Relaxed point defects in NbN (P-6m2)

Each is one defect in a periodic cell, named by the atoms that it adds and removes. Nearby atoms may have rearranged, and its site needn't be the most stable one. Unless it was free, the lattice is the bulk crystal's, which may come from another functional.

P in place of one N atom (N31Nb32P), relaxed in r2SCAN:
64
Lattice="-1.4764 7.6718 -5.753 7.3822 2.5573 -5.753 1.4764 -7.6718 -5.753" pbc="T T T"
Nb 7.383 2.465 -14.326
N 7.379 -0.836 -12.958
N 2.974 1.697 -12.966
N 4.422 -0.848 -12.941
N 5.891 1.696 -12.93
N 4.414 4.256 -12.93
N 5.903 6.836 -12.93
Nb 7.3 -2.51 -11.561
Nb 2.948 0.003 -11.507
Nb 5.892 0.013 -11.504
Nb 4.442 2.561 -11.504
Nb 5.911 5.111 -11.496
N 5.875 -3.391 -10.068
N 1.476 -0.886 -10.068
N 4.41 -0.841 -10.068
N 7.351 -0.835 -10.068
P -0.001 1.705 -10.068
N 2.981 1.722 -10.068
N 5.906 1.71 -10.068
N 1.505 4.278 -10.068
N 4.438 4.266 -10.068
N 2.952 6.82 -10.068
N 5.906 6.81 -10.068
N 4.43 9.344 -10.068
Nb 5.909 -5.113 -8.633
Nb 1.48 -2.57 -8.632
Nb 4.411 -2.552 -8.632
Nb 7.3 -2.51 -8.574
Nb 2.948 0.003 -8.629
Nb 5.892 0.013 -8.632
Nb 1.557 2.603 -8.573
Nb 4.442 2.561 -8.632
Nb 2.96 5.127 -8.631
Nb 5.911 5.111 -8.64
Nb 4.422 7.66 -8.631
N 2.953 -3.392 -7.206
N 1.494 -0.867 -7.17
N 4.422 -0.848 -7.194
N 0.002 1.703 -7.152
N 2.974 1.697 -7.17
N 5.891 1.696 -7.206
N 1.477 4.28 -7.177
N 4.414 4.256 -7.205
N 0.018 6.805 -7.213
Nb 3.034 -5.069 -5.809
Nb 4.436 -2.545 -5.752
Nb 5.899 -0.012 -5.752
Nb 7.383 2.465 -5.809
Nb 0.004 5.101 -5.751
Nb 2.935 5.12 -5.751
Nb 1.477 -2.561 -5.749
Nb 0.005 0.002 -5.742
Nb 2.956 -0.002 -5.749
Nb 1.478 2.552 -5.742
Nb 4.433 2.559 -5.749
N 1.484 -0.86 -4.315
N 0.004 1.702 -4.315
N 2.963 1.703 -4.315
N 1.472 4.259 -4.315
Nb 1.477 -2.561 -2.88
Nb 0.005 0.002 -2.888
Nb 2.956 -0.002 -2.88
Nb 1.478 2.552 -2.888
N 0.002 1.703 -1.477
